Relaxed structures from a DFT study of Zn on Co's site at the prismatic ⟨a⟩ edge dislocation in Co (P63/mmc)

They can include metastable forms and reference structures, such as a clean host or a free molecule. Learned potentials proposed many of the starting structures, and made any amorphous part.

The defect in the dipole's cell (Co647Zn, net moment 1070.6 μB), relaxed in RPBE with the first 420 atoms held:
648
Lattice="34.2018 0 0 1.196 26.1624 0 0 0 8.156" pbc="T T T"
Co 17.907 1.325 0.001
Co 15.282 1.448 0.001
Co 33.582 1.363 0.001
Co 2.027 1.491 0.001
Co 4.681 1.609 0.001
Co 12.645 1.569 0.001
Co 7.336 1.68 0.001
Co 10.004 1.654 0.001
Co 21.863 3.33 0.001
Co 19.279 3.416 0.001
Co 32.184 3.433 0.001
Co 0.604 3.548 0.001
Co 16.681 3.523 0.001
Co 14.055 3.643 0.001
Co 3.256 3.677 0.001
Co 5.948 3.788 0.001
Co 8.689 3.794 0.001
Co 11.393 3.764 0.001
Co 20.625 5.539 0.001
Co 23.17 5.476 0.001
Co 25.712 5.454 0
Co 28.258 5.478 0
Co 30.814 5.542 0
Co 18.069 5.632 0.001
Co 33.387 5.639 0
Co 15.489 5.74 0.001
Co 1.791 5.756 0
Co 4.462 5.893 0
Co 12.86 5.859 0.001
Co 7.307 5.96 0.001
Co 10.089 5.976 0.001
Co 24.451 7.643 0
Co 26.961 7.641 0
Co 21.945 7.691 0.001
Co 29.471 7.686 0
Co 19.448 7.778 0.001
Co 31.973 7.774 0
Co 16.964 7.889 0.001
Co 34.456 7.896 0.001
Co 14.511 8.026 0.001
Co 2.693 8.055 0.001
Co 12.108 8.194 0.001
Co 5.075 8.252 0.001
Co 7.418 8.374 0.002
Co 9.756 8.363 0.001
Co 25.699 9.824 0
Co 28.177 9.848 0
Co 20.755 9.941 0.001
Co 23.222 9.857 0
Co 30.647 9.928 0
Co 33.101 10.05 0.001
Co 18.301 10.056 0.001
Co 1.332 10.203 0.001
Co 15.864 10.191 0.001
Co 13.442 10.341 0.001
Co 3.75 10.373 0.001
Co 6.172 10.517 0.001
Co 11.025 10.488 0.001
Co 8.597 10.565 0.001
Co 19.579 12.227 0.001
Co 17.148 12.363 0.001
Co 34.24 12.359 0.001
Co 2.466 12.515 0.001
Co 14.72 12.501 0.001
Co 4.905 12.645 0.001
Co 12.286 12.629 0.001
Co 7.365 12.718 0.001
Co 9.833 12.71 0.001
Co 18.404 14.535 0.001
Co 1.202 14.665 0.001
Co 15.973 14.668 0.001
Co 3.648 14.791 0.001
Co 13.531 14.785 0.001
Co 6.114 14.875 0.001
Co 8.594 14.902 0.001
Co 11.071 14.87 0.001
Co 17.246 16.829 0.001
Co 2.369 16.935 0.001
Co 14.794 16.94 0.001
Co 4.845 17.024 0.001
Co 12.322 17.026 0.001
Co 7.337 17.072 0.001
Co 9.833 17.072 0.001
Co 16.109 19.079 0.001
Co 3.535 19.158 0.001
Co 6.054 19.223 0.001
Co 8.577 19.248 0.001
Co 11.097 19.229 0.001
Co 13.61 19.169 0.001
Co 4.732 21.344 0.001
Co 14.95 21.284 0.001
Co 7.291 21.399 0.001
Co 9.845 21.406 0.001
Co 12.396 21.365 0.001
Co 3.377 23.429 0.001
Co 16.319 23.366 0.001
Co 5.975 23.517 0.001
Co 11.141 23.542 0.001
Co 13.726 23.47 0.001
Co 8.561 23.56 0.001
Co 17.711 25.425 0.001
Co 1.986 25.481 0.001
Co 15.089 25.548 0.001
Co 4.62 25.599 0.001
Co 12.473 25.646 0.001
Co 7.243 25.683 0.001
Co 9.857 25.705 0.001
Co 16.566 0.744 2.04
Co 0.731 0.806 2.04
Co 3.376 0.924 2.04
Co 13.939 0.867 2.04
Co 6.025 1.021 2.04
Co 8.662 1.047 2.04
Co 11.309 0.97 2.04
Co 20.552 2.698 2.04
Co 30.901 2.732 2.04
Co 17.96 2.802 2.04
Co 33.513 2.845 2.04
Co 15.352 2.922 2.04
Co 1.942 2.969 2.04
Co 12.724 3.042 2.04
Co 4.597 3.087 2.04
Co 10.064 3.137 2.04
Co 7.308 3.195 2.04
Co 21.884 4.802 2.04
Co 24.435 4.759 2.039
Co 26.988 4.764 2.04
Co 29.547 4.817 2.04
Co 19.329 4.884 2.04
Co 32.116 4.905 2.04
Co 0.498 5.011 2.04
Co 16.766 4.986 2.04
Co 3.113 5.12 2.04
Co 14.178 5.092 2.04
Co 5.794 5.2 2.04
Co 8.76 5.176 2.04
Co 11.54 5.184 2.04
Co 23.183 6.936 2.039
Co 25.704 6.915 2.039
Co 28.227 6.94 2.039
Co 20.671 6.998 2.04
Co 30.746 7.003 2.039
Co 18.172 7.089 2.04
Co 33.251 7.098 2.04
Co 1.523 7.213 2.04
Co 15.695 7.195 2.04
Co 3.937 7.349 2.04
Co 13.263 7.314 2.04
Co 10.896 7.438 2.04
Co 6.281 7.463 2.041
Co 8.582 7.479 2.041
Co 21.96 9.141 2.04
Co 24.448 9.093 2.039
Co 26.944 9.091 2.039
Co 29.437 9.137 2.039
Co 19.489 9.227 2.04
Co 31.914 9.225 2.04
Co 17.037 9.339 2.04
Co 34.367 9.346 2.04
Co 2.593 9.495 2.04
Co 14.605 9.47 2.04
Co 12.192 9.616 2.04
Co 5.001 9.655 2.04
Co 9.791 9.741 2.04
Co 7.399 9.761 2.041
Co 20.752 11.383 2.04
Co 18.31 11.501 2.04
Co 33.081 11.494 2.04
Co 1.31 11.644 2.04
Co 15.879 11.634 2.04
Co 3.734 11.798 2.04
Co 13.454 11.774 2.04
Co 6.161 11.919 2.04
Co 11.028 11.897 2.04
Co 8.596 11.958 2.04
Co 17.136 13.806 2.04
Co 14.705 13.942 2.04
Co 2.472 13.952 2.04
Co 4.911 14.076 2.04
Co 7.362 14.142 2.04
Co 9.819 14.136 2.04
Co 12.267 14.062 2.04
Co 15.982 16.112 2.04
Co 3.635 16.233 2.04
Co 13.528 16.227 2.04
Co 6.105 16.314 2.04
Co 8.584 16.34 2.04
Co 11.061 16.309 2.04
Co 14.834 18.39 2.04
Co 4.811 18.475 2.04
Co 7.321 18.523 2.04
Co 9.83 18.522 2.04
Co 12.336 18.475 2.04
Co 16.21 20.536 2.04
Co 3.465 20.619 2.04
Co 13.654 20.628 2.04
Co 6.022 20.685 2.04
Co 8.568 20.71 2.04
Co 11.11 20.689 2.04
Co 4.695 22.818 2.04
Co 12.416 22.836 2.04
Co 14.999 22.752 2.04
Co 7.276 22.873 2.04
Co 9.846 22.879 2.04
Co 16.37 24.843 2.04
Co 3.33 24.912 2.04
Co 5.953 25.005 2.04
Co 8.555 25.049 2.04
Co 11.148 25.03 2.04
Co 13.756 24.95 2.04
Co 17.907 1.325 4.079
Co 15.282 1.448 4.079
Co 33.582 1.363 4.079
Co 2.027 1.491 4.079
Co 4.681 1.609 4.079
Co 12.645 1.569 4.079
Co 7.336 1.68 4.079
Co 10.004 1.654 4.079
Co 21.863 3.33 4.079
Co 19.279 3.416 4.079
Co 32.184 3.433 4.079
Co 0.604 3.548 4.078
Co 16.681 3.523 4.079
Co 14.055 3.643 4.079
Co 3.256 3.677 4.079
Co 5.948 3.788 4.079
Co 8.689 3.794 4.079
Co 11.393 3.764 4.079
Co 20.625 5.539 4.079
Co 23.17 5.476 4.079
Co 25.712 5.454 4.078
Co 28.258 5.478 4.078
Co 30.814 5.542 4.078
Co 18.069 5.632 4.079
Co 33.387 5.639 4.078
Co 15.489 5.74 4.079
Co 1.791 5.756 4.078
Co 4.462 5.893 4.078
Co 12.86 5.859 4.079
Co 7.307 5.96 4.079
Co 10.089 5.976 4.079
Co 24.451 7.643 4.078
Co 26.961 7.641 4.078
Co 21.945 7.691 4.079
Co 29.471 7.686 4.078
Co 19.448 7.778 4.079
Co 31.973 7.774 4.078
Co 16.964 7.889 4.079
Co 34.456 7.897 4.079
Co 14.511 8.026 4.079
Co 2.693 8.055 4.079
Co 12.108 8.194 4.079
Co 5.075 8.252 4.079
Co 7.418 8.374 4.08
Co 9.756 8.363 4.079
Co 25.699 9.824 4.078
Co 28.177 9.848 4.078
Co 20.755 9.941 4.079
Co 23.222 9.857 4.078
Co 30.647 9.928 4.078
Co 33.101 10.05 4.079
Co 18.301 10.056 4.079
Co 1.332 10.203 4.079
Co 15.864 10.191 4.079
Co 13.442 10.341 4.079
Co 3.75 10.373 4.079
Co 6.172 10.517 4.079
Co 11.025 10.488 4.079
Co 8.597 10.565 4.079
Co 19.579 12.227 4.079
Co 17.148 12.363 4.079
Co 34.24 12.359 4.079
Co 2.466 12.515 4.079
Co 14.72 12.501 4.079
Co 4.905 12.645 4.079
Co 12.286 12.629 4.079
Co 7.365 12.718 4.079
Co 9.833 12.71 4.079
Co 18.404 14.535 4.079
Co 1.202 14.665 4.079
Co 15.973 14.668 4.079
Co 3.648 14.791 4.079
Co 13.531 14.785 4.079
Co 6.114 14.875 4.079
Co 8.594 14.902 4.079
Co 11.071 14.87 4.079
Co 17.246 16.829 4.079
Co 2.369 16.935 4.079
Co 14.794 16.94 4.079
Co 4.845 17.024 4.079
Co 12.322 17.026 4.079
Co 7.337 17.072 4.079
Co 9.833 17.072 4.079
Co 16.109 19.079 4.079
Co 3.535 19.158 4.079
Co 6.054 19.223 4.079
Co 8.577 19.248 4.079
Co 11.097 19.229 4.079
Co 13.61 19.169 4.079
Co 4.732 21.344 4.079
Co 14.95 21.284 4.079
Co 7.291 21.399 4.079
Co 9.845 21.406 4.079
Co 12.396 21.365 4.079
Co 3.377 23.429 4.079
Co 16.319 23.366 4.079
Co 5.975 23.517 4.079
Co 11.141 23.542 4.079
Co 13.726 23.47 4.079
Co 8.561 23.56 4.079
Co 17.711 25.425 4.079
Co 1.986 25.481 4.079
Co 15.089 25.548 4.079
Co 4.62 25.599 4.079
Co 12.473 25.646 4.079
Co 7.243 25.683 4.079
Co 9.857 25.705 4.079
Co 16.566 0.744 6.118
Co 0.731 0.806 6.118
Co 3.376 0.924 6.118
Co 13.939 0.867 6.118
Co 6.025 1.021 6.118
Co 8.662 1.047 6.118
Co 11.309 0.97 6.118
Co 20.552 2.698 6.118
Co 30.901 2.732 6.118
Co 17.96 2.802 6.118
Co 33.513 2.845 6.118
Co 15.352 2.922 6.118
Co 1.942 2.969 6.118
Co 12.724 3.042 6.118
Co 4.597 3.087 6.118
Co 10.064 3.137 6.118
Co 7.308 3.195 6.118
Co 21.884 4.802 6.118
Co 24.435 4.759 6.117
Co 26.988 4.764 6.118
Co 29.547 4.817 6.118
Co 19.329 4.884 6.118
Co 32.116 4.905 6.118
Co 0.498 5.011 6.118
Co 16.766 4.986 6.118
Co 3.113 5.12 6.118
Co 14.178 5.092 6.118
Co 5.794 5.2 6.118
Co 8.76 5.176 6.118
Co 11.54 5.184 6.118
Co 23.183 6.936 6.117
Co 25.704 6.915 6.117
Co 28.227 6.94 6.117
Co 20.671 6.998 6.118
Co 30.746 7.003 6.117
Co 18.172 7.089 6.118
Co 33.251 7.098 6.118
Co 1.523 7.213 6.118
Co 15.695 7.195 6.118
Co 3.937 7.349 6.118
Co 13.263 7.314 6.118
Co 10.896 7.438 6.118
Co 6.281 7.463 6.119
Co 8.582 7.479 6.119
Co 21.96 9.141 6.118
Co 24.448 9.093 6.117
Co 26.944 9.091 6.117
Co 29.437 9.137 6.117
Co 19.489 9.227 6.118
Co 31.914 9.225 6.118
Co 17.037 9.339 6.118
Co 34.367 9.346 6.118
Co 2.593 9.495 6.118
Co 14.605 9.47 6.118
Co 12.192 9.616 6.118
Co 5.001 9.655 6.118
Co 9.791 9.741 6.118
Co 7.399 9.761 6.119
Co 20.752 11.383 6.118
Co 18.31 11.501 6.118
Co 33.081 11.494 6.118
Co 1.31 11.644 6.118
Co 15.879 11.634 6.118
Co 3.734 11.798 6.118
Co 13.454 11.774 6.118
Co 6.161 11.919 6.118
Co 11.028 11.897 6.118
Co 8.596 11.958 6.118
Co 17.136 13.806 6.118
Co 14.705 13.942 6.118
Co 2.472 13.952 6.118
Co 4.911 14.076 6.118
Co 7.362 14.142 6.118
Co 9.819 14.136 6.118
Co 12.267 14.062 6.118
Co 15.982 16.112 6.118
Co 3.635 16.233 6.118
Co 13.528 16.227 6.118
Co 6.105 16.314 6.118
Co 8.584 16.34 6.118
Co 11.061 16.309 6.118
Co 14.834 18.39 6.118
Co 4.811 18.475 6.118
Co 7.321 18.523 6.118
Co 9.83 18.522 6.118
Co 12.336 18.475 6.118
Co 16.21 20.536 6.118
Co 3.465 20.619 6.118
Co 13.654 20.628 6.118
Co 6.022 20.685 6.118
Co 8.568 20.71 6.118
Co 11.11 20.689 6.118
Co 4.695 22.818 6.118
Co 12.416 22.836 6.118
Co 14.999 22.752 6.118
Co 7.276 22.873 6.118
Co 9.846 22.879 6.118
Co 16.37 24.843 6.118
Co 3.33 24.912 6.118
Co 5.953 25.005 6.118
Co 8.555 25.049 6.118
Co 11.148 25.03 6.118
Co 13.756 24.95 6.118
Co 23.134 1.129 0.001
Co 25.721 1.101 0.001
Co 28.314 1.142 0.001
Co 20.517 1.224 0
Co 30.946 1.25 0
Co 24.434 3.282 0
Co 27 3.286 0.001
Co 29.578 3.338 0.001
Co 24.463 12.031 0
Co 26.92 12.021 0
Co 22.016 12.108 0
Co 29.372 12.082 0
Co 31.811 12.204 0
Co 25.688 14.208 0
Co 28.124 14.239 0
Co 23.256 14.276 0.001
Co 20.83 14.398 0.001
Co 30.552 14.358 0
Co 32.975 14.512 0.001
Co 24.499 16.435 0.001
Co 22.095 16.56 0
Co 19.68 16.699 0.001
Co 31.697 16.66 0
Co 34.122 16.811 0.001
Co 23.403 18.73 0
Co 30.367 18.799 0.001
Co 21.024 18.856 0.002
Co 32.773 18.945 0.001
Co 18.586 18.97 0.001
Co 1.038 19.063 0.001
Co 22.672 20.985 -0.001
Co 31.199 21.038 0.001
Co 20.073 21.077 0.001
Co 17.505 21.183 0.001
Co 33.795 21.152 0.001
Co 2.167 21.258 0.001
Co 26.938 22.87 0.017
Co 21.521 23.141 0
Co 32.349 23.198 0
Co 18.913 23.252 0.001
Co 34.971 23.319 0.001
Co 25.616 25.091 -0.001
Co 28.231 25.103 -0.001
Co 22.949 25.211 0.002
Co 30.903 25.239 0.002
Co 20.326 25.311 0.001
Co 33.55 25.359 0.001
Co 24.42 0.446 2.04
Co 21.798 0.528 2.04
Co 27.027 0.46 2.04
Co 19.184 0.626 2.04
Co 29.658 0.564 2.04
Co 32.292 0.682 2.04
Co 23.14 2.62 2.04
Co 25.717 2.596 2.04
Co 28.298 2.637 2.04
Co 23.211 11.298 2.039
Co 25.687 11.263 2.039
Co 28.168 11.286 2.039
Co 30.635 11.367 2.039
Co 26.917 13.444 2.039
Co 21.999 13.543 2.04
Co 24.45 13.458 2.039
Co 29.379 13.511 2.039
Co 31.82 13.641 2.04
Co 19.565 13.67 2.04
Co 34.247 13.798 2.04
Co 25.694 15.602 2.039
Co 28.117 15.638 2.039
Co 23.266 15.69 2.039
Co 20.847 15.834 2.04
Co 30.539 15.781 2.039
Co 18.421 15.979 2.04
Co 32.957 15.952 2.04
Co 1.186 16.107 2.04
Co 24.544 17.819 2.039
Co 26.885 17.764 2.039
Co 29.232 17.894 2.039
Co 22.184 17.988 2.04
Co 19.775 18.144 2.04
Co 31.609 18.098 2.04
Co 17.317 18.277 2.04
Co 34.039 18.26 2.04
Co 2.314 18.385 2.04
Co 24.047 20.189 2.04
Co 21.377 20.309 2.04
Zn 26.944 20.253 2.04
Co 29.866 20.258 2.04
Co 18.771 20.424 2.04
Co 32.506 20.399 2.04
Co 35.102 20.519 2.04
Co 22.833 22.415 2.04
Co 25.487 22.389 2.04
Co 28.387 22.401 2.04
Co 20.2 22.527 2.04
Co 31.047 22.484 2.04
Co 17.59 22.646 2.04
Co 33.683 22.612 2.04
Co 2.097 22.728 2.04
Co 24.251 24.518 2.04
Co 26.927 24.452 2.04
Co 21.614 24.608 2.04
Co 29.602 24.551 2.04
Co 18.988 24.724 2.04
Co 32.256 24.672 2.04
Co 34.898 24.799 2.04
Co 23.134 1.129 4.079
Co 25.721 1.101 4.078
Co 28.314 1.142 4.079
Co 20.517 1.224 4.08
Co 30.946 1.25 4.079
Co 24.434 3.282 4.079
Co 27 3.286 4.079
Co 29.578 3.338 4.079
Co 24.463 12.031 4.078
Co 26.92 12.021 4.078
Co 22.016 12.108 4.079
Co 29.372 12.082 4.078
Co 31.811 12.204 4.079
Co 25.688 14.208 4.079
Co 28.124 14.239 4.079
Co 23.256 14.276 4.078
Co 20.83 14.398 4.079
Co 30.552 14.358 4.078
Co 32.975 14.512 4.079
Co 24.499 16.435 4.078
Co 26.893 16.395 4.084
Co 29.289 16.499 4.08
Co 22.095 16.56 4.079
Co 19.68 16.699 4.079
Co 31.697 16.66 4.079
Co 34.122 16.811 4.079
Co 23.403 18.73 4.079
Co 25.725 18.675 4.089
Co 28.027 18.695 4.081
Co 30.367 18.799 4.078
Co 21.024 18.856 4.078
Co 32.773 18.945 4.079
Co 18.586 18.97 4.079
Co 1.038 19.062 4.079
Co 28.582 20.949 4.106
Co 22.672 20.985 4.081
Co 25.305 20.957 4.103
Co 31.199 21.038 4.08
Co 20.073 21.077 4.079
Co 17.505 21.183 4.079
Co 33.795 21.152 4.079
Co 2.167 21.258 4.079
Co 26.938 22.87 4.063
Co 21.521 23.141 4.08
Co 24.153 23.054 4.085
Co 29.706 23.08 4.084
Co 32.349 23.198 4.08
Co 18.913 23.252 4.079
Co 34.971 23.319 4.079
Co 25.616 25.091 4.08
Co 28.231 25.103 4.08
Co 22.949 25.211 4.078
Co 30.903 25.239 4.078
Co 20.326 25.311 4.079
Co 33.55 25.359 4.079
Co 24.422 0.445 6.118
Co 21.8 0.524 6.118
Co 27.026 0.459 6.118
Co 19.184 0.626 6.118
Co 29.656 0.561 6.118
Co 32.292 0.682 6.118
Co 23.14 2.619 6.118
Co 25.717 2.595 6.118
Co 28.298 2.636 6.118
Co 23.211 11.298 6.117
Co 25.687 11.263 6.117
Co 28.168 11.287 6.117
Co 30.635 11.368 6.117
Co 26.918 13.445 6.117
Co 21.999 13.543 6.118
Co 24.451 13.46 6.117
Co 29.379 13.514 6.117
Co 31.82 13.642 6.118
Co 19.565 13.67 6.118
Co 34.247 13.798 6.118
Co 25.693 15.605 6.117
Co 28.118 15.642 6.117
Co 23.264 15.689 6.117
Co 20.846 15.833 6.118
Co 30.541 15.782 6.117
Co 18.421 15.979 6.118
Co 32.958 15.952 6.118
Co 1.186 16.107 6.118
Co 24.544 17.813 6.117
Co 26.887 17.804 6.117
Co 29.229 17.901 6.117
Co 22.184 17.988 6.118
Co 19.775 18.144 6.118
Co 31.607 18.1 6.118
Co 17.317 18.277 6.118
Co 34.038 18.26 6.118
Co 2.313 18.385 6.118
Co 24.073 20.178 6.118
Co 21.375 20.308 6.118
Co 26.94 20.253 6.118
Co 29.859 20.253 6.118
Co 18.772 20.424 6.118
Co 32.509 20.399 6.118
Co 35.102 20.52 6.118
Co 22.84 22.412 6.118
Co 25.532 22.363 6.118
Co 28.345 22.374 6.118
Co 20.202 22.527 6.118
Co 31.041 22.484 6.118
Co 17.591 22.646 6.118
Co 33.682 22.612 6.118
Co 2.096 22.728 6.118
Co 26.928 24.444 6.118
Co 24.252 24.519 6.118
Co 21.615 24.607 6.118
Co 29.602 24.552 6.118
Co 18.989 24.724 6.118
Co 32.255 24.673 6.118
Co 34.898 24.799 6.118
Co 26.893 16.395 8.15
Co 25.725 18.675 8.144
Co 28.582 20.95 8.13
Co 25.305 20.957 8.133
Co 29.289 16.5 8.154
Co 28.027 18.695 8.153
Co 24.153 23.054 8.151
Co 29.706 23.08 8.152
